Relaxed structures from a DFT study of Zn at the coincidence interface of Ru(0001) with Si-terminated 3C-SiC(111)

They can include metastable forms and reference structures, such as a clean host or a free molecule. Learned potentials proposed many of the starting structures, and made any amorphous part.

A slab (C36Ru84Si36Zn, net moment 2.9 μB), relaxed in r2SCAN with the first 30 atoms held:
157
Lattice="8.1126 4.6838 0 -8.1126 4.6838 0 0 0 35.72" pbc="T T F"
Si 0.049 0.054 14.022
Si -2.673 1.611 14.022
Si 2.736 1.611 14.022
Si -5.365 3.158 14.022
Si 0.044 3.159 14.022
Si 5.453 3.158 14.022
Si -2.655 4.737 14.022
Si 2.754 4.737 14.022
Si 0.032 6.295 14.022
C 0.943 1.608 14.496
C -1.761 6.291 14.496
C 3.647 6.291 14.496
C -1.761 3.169 14.671
C 3.648 3.169 14.671
C -4.466 4.73 14.707
C 0.943 4.73 14.707
C 6.351 4.73 14.707
C 0.943 7.853 14.671
Ru -1.768 1.61 16.535
Ru -5.817 3.943 16.535
Ru -0.408 3.943 16.535
Ru 5 3.943 16.535
Ru -3.108 3.953 16.535
Ru 2.301 3.953 16.535
Ru -4.472 6.295 16.535
Ru 0.937 6.294 16.535
Ru -0.404 8.637 16.535
Ru 0.943 1.608 16.589
Ru -1.761 6.291 16.589
Ru 3.647 6.291 16.589
Zn -0.839 4.757 4.64
Si 0.017 3.212 6.382
Si -2.614 4.731 6.377
Si 0.03 6.267 6.395
Si 0.035 0.027 6.484
Si -2.647 1.633 6.519
Si -5.378 3.157 6.485
Si 2.701 4.744 6.514
Si -2.629 7.827 6.513
Si 2.743 1.601 6.811
C 0.938 1.614 7.027
C -4.456 4.73 7.033
C -1.76 3.171 7.133
C 3.646 3.168 7.059
C 0.936 4.73 7.138
C 6.35 4.731 7.089
C -1.758 6.288 7.129
C 3.647 6.289 7.078
C 0.938 7.843 7.064
Si 0.935 1.613 8.996
Si -1.757 3.178 8.99
Si 3.648 3.17 9.023
Si -4.457 4.727 9.002
Si 0.935 4.734 8.997
Si 6.358 4.726 8.996
Si -1.753 6.287 8.989
Si 3.64 6.294 8.986
Si 0.938 7.843 8.976
C -0.856 1.607 9.604
C -3.567 3.164 9.603
C 1.841 3.165 9.611
C -6.272 4.731 9.591
C -0.863 4.734 9.623
C 4.548 4.735 9.598
C -3.559 6.291 9.611
C 1.848 6.294 9.608
C -0.859 7.85 9.608
Si -0.853 1.607 11.505
Si -3.569 3.168 11.504
Si 1.842 3.164 11.51
Si -6.271 4.732 11.502
Si -0.862 4.734 11.508
Si 4.546 4.732 11.505
Si -3.561 6.29 11.51
Si 1.847 6.295 11.503
Si -0.858 7.85 11.503
C 0.033 0.034 12.116
C -2.647 1.606 12.108
C 2.76 1.604 12.116
C -5.373 3.185 12.116
C 0.036 3.183 12.117
C 5.445 3.184 12.113
C -2.674 4.717 12.117
C 2.736 4.718 12.113
C 0.058 6.29 12.118
Ru -3.104 2.396 18.617
Ru -0.42 2.393 18.618
Ru 2.304 2.396 18.617
Ru -7.167 4.719 18.618
Ru -4.465 4.731 18.62
Ru -1.759 4.718 18.618
Ru 0.943 4.731 18.62
Ru 3.65 4.718 18.618
Ru 6.351 4.731 18.62
Ru -3.124 7.077 18.618
Ru -0.4 7.079 18.617
Ru 2.284 7.077 18.618
Ru -1.761 1.607 20.745
Ru -5.819 3.949 20.746
Ru -3.114 3.949 20.745
Ru -0.411 3.949 20.746
Ru 2.294 3.949 20.745
Ru 4.998 3.949 20.746
Ru -4.465 6.291 20.745
Ru 0.943 6.291 20.745
Ru -0.41 8.633 20.745
Ru 0.942 1.607 20.759
Ru -1.762 6.291 20.759
Ru 3.646 6.291 20.759
Ru -3.112 2.389 22.89
Ru -0.414 2.389 22.89
Ru 2.297 2.389 22.89
Ru -7.172 4.726 22.89
Ru -4.467 4.729 22.895
Ru -1.763 4.726 22.89
Ru 0.941 4.729 22.895
Ru 3.645 4.726 22.89
Ru 6.35 4.729 22.895
Ru -3.118 7.073 22.89
Ru -0.408 7.073 22.89
Ru 2.291 7.073 22.89
Ru -1.762 1.608 25.027
Ru 0.942 1.607 25.026
Ru -5.819 3.948 25.027
Ru -3.114 3.949 25.027
Ru -0.411 3.949 25.027
Ru 2.295 3.949 25.027
Ru 4.998 3.948 25.027
Ru -4.467 6.292 25.027
Ru -1.763 6.29 25.026
Ru 0.942 6.292 25.027
Ru 3.646 6.29 25.026
Ru -0.409 8.633 25.027
Ru -3.113 2.388 27.163
Ru -0.408 2.389 27.163
Ru 2.295 2.388 27.163
Ru -7.169 4.731 27.163
Ru -4.464 4.731 27.165
Ru -1.761 4.731 27.163
Ru 0.944 4.731 27.165
Ru 3.648 4.731 27.163
Ru 6.352 4.731 27.165
Ru -3.112 7.073 27.163
Ru -0.409 7.072 27.163
Ru 2.296 7.073 27.163
Ru -1.76 1.609 29.208
Ru 0.943 1.608 29.211
Ru -3.112 3.949 29.208
Ru 2.297 3.949 29.208
Ru -5.817 3.95 29.208
Ru -0.409 3.95 29.209
Ru 4.999 3.95 29.209
Ru -4.464 6.293 29.208
Ru -1.761 6.292 29.211
Ru 0.944 6.293 29.208
Ru 3.648 6.292 29.211
Ru -0.408 8.633 29.208

A slab (C36Ru83Si36Zn, net moment 8.7 μB), relaxed in r2SCAN with the first 30 atoms held:
156
Lattice="8.1126 4.6838 0 -8.1126 4.6838 0 0 0 35.72" pbc="T T F"
Si 0.049 0.054 14.022
Si -2.673 1.611 14.022
Si 2.736 1.611 14.022
Si -5.365 3.158 14.022
Si 0.044 3.159 14.022
Si 5.453 3.158 14.022
Si -2.655 4.737 14.022
Si 2.754 4.737 14.022
Si 0.032 6.295 14.022
C 0.943 1.608 14.496
C -1.761 6.291 14.496
C 3.647 6.291 14.496
C -1.761 3.169 14.671
C 3.648 3.169 14.671
C -4.466 4.73 14.707
C 0.943 4.73 14.707
C 6.351 4.73 14.707
C 0.943 7.853 14.671
Ru -1.768 1.61 16.535
Ru -5.817 3.943 16.535
Ru -0.408 3.943 16.535
Ru 5 3.943 16.535
Ru -3.108 3.953 16.535
Ru 2.301 3.953 16.535
Ru -4.472 6.295 16.535
Ru 0.937 6.294 16.535
Ru -0.404 8.637 16.535
Ru 0.943 1.608 16.589
Ru -1.761 6.291 16.589
Ru 3.647 6.291 16.589
Si 0.041 0.045 6.496
Si -2.661 1.607 6.496
Si 2.747 1.607 6.496
Si -5.367 3.17 6.496
Si 0.041 3.17 6.496
Si 5.45 3.17 6.496
Si -2.663 4.729 6.496
Si 2.745 4.729 6.496
Si 0.043 6.291 6.496
C 0.943 1.608 7.087
C -1.761 3.169 7.092
C 3.647 3.169 7.092
C -4.465 4.73 7.093
C 0.943 4.73 7.093
C 6.352 4.73 7.093
C -1.761 6.291 7.087
C 3.647 6.291 7.087
C 0.943 7.853 7.092
Si 0.943 1.608 8.991
Si -1.761 3.169 8.998
Si 3.647 3.169 8.998
Si -4.465 4.73 8.999
Si 0.943 4.73 8.999
Si 6.351 4.73 8.999
Si -1.761 6.291 8.992
Si 3.647 6.291 8.992
Si 0.943 7.853 8.998
C -0.856 1.608 9.605
C -3.565 3.165 9.605
C 1.843 3.165 9.605
C -6.271 4.733 9.606
C -0.862 4.733 9.606
C 4.546 4.733 9.606
C -3.56 6.292 9.606
C 1.849 6.292 9.605
C -0.861 7.849 9.606
Si -0.856 1.608 11.505
Si -3.565 3.166 11.505
Si 1.843 3.166 11.505
Si -6.27 4.733 11.506
Si -0.862 4.733 11.506
Si 4.547 4.733 11.506
Si -3.56 6.292 11.506
Si 1.848 6.292 11.506
Si -0.861 7.849 11.506
C 0.032 0.034 12.114
C -2.647 1.605 12.114
C 2.761 1.605 12.114
C -5.373 3.183 12.114
C 0.036 3.183 12.114
C 5.444 3.183 12.114
C -2.672 4.718 12.114
C 2.736 4.718 12.114
C 0.058 6.289 12.114
Ru -3.102 2.397 18.618
Ru -0.417 2.393 18.614
Ru 2.306 2.396 18.614
Ru -7.165 4.721 18.614
Ru -4.464 4.733 18.621
Ru -1.757 4.72 18.619
Ru 0.945 4.731 18.621
Ru 3.652 4.72 18.619
Ru 6.354 4.732 18.621
Ru -3.121 7.078 18.619
Ru -0.398 7.08 18.618
Ru 2.287 7.078 18.618
Ru -1.755 1.609 20.742
Ru -5.814 3.953 20.743
Ru -3.11 3.953 20.747
Ru -0.405 3.951 20.743
Ru 2.297 3.951 20.742
Ru 5.003 3.952 20.748
Ru -4.462 6.293 20.743
Ru 0.948 6.293 20.747
Ru -0.406 8.638 20.742
Ru 0.947 1.61 20.773
Ru -1.757 6.294 20.758
Ru 3.651 6.294 20.757
Ru -3.107 2.393 22.887
Ru -0.407 2.394 22.889
Ru 2.303 2.393 22.888
Ru -7.164 4.73 22.889
Ru -4.461 4.733 22.908
Ru -1.757 4.731 22.887
Ru 0.948 4.733 22.908
Ru 3.653 4.732 22.887
Ru 6.357 4.734 22.907
Ru -3.109 7.077 22.887
Ru -0.402 7.076 22.887
Ru 2.299 7.077 22.887
Ru -1.755 1.615 25.023
Ru 0.951 1.612 25.031
Ru -5.813 3.952 25.023
Ru -3.107 3.954 25.035
Ru -0.404 3.953 25.023
Ru 2.305 3.953 25.024
Ru 5.008 3.955 25.036
Ru -4.458 6.299 25.023
Ru -1.754 6.296 25.023
Ru 0.95 6.295 25.035
Ru 3.655 6.296 25.023
Ru -0.4 8.636 25.023
Ru -0.386 2.387 27.133
Ru 2.291 2.386 27.133
Ru -7.16 4.751 27.134
Ru -3.109 2.394 27.162
Ru -4.465 4.741 27.166
Ru -1.755 4.739 27.162
Ru 0.952 4.726 27.166
Ru 3.66 4.74 27.163
Ru 6.37 4.742 27.166
Ru -3.099 7.079 27.163
Ru -0.402 7.073 27.162
Ru 2.306 7.074 27.162
Ru -1.784 1.624 29.209
Ru -5.802 3.926 29.21
Ru -3.112 3.96 29.211
Ru -0.422 3.976 29.21
Ru 2.328 3.977 29.209
Ru 5.018 3.961 29.212
Ru -4.425 6.307 29.209
Ru -1.752 6.297 29.205
Ru 0.953 6.288 29.21
Ru 3.656 6.297 29.205
Ru -0.407 8.605 29.209
Zn 0.951 1.613 29.443
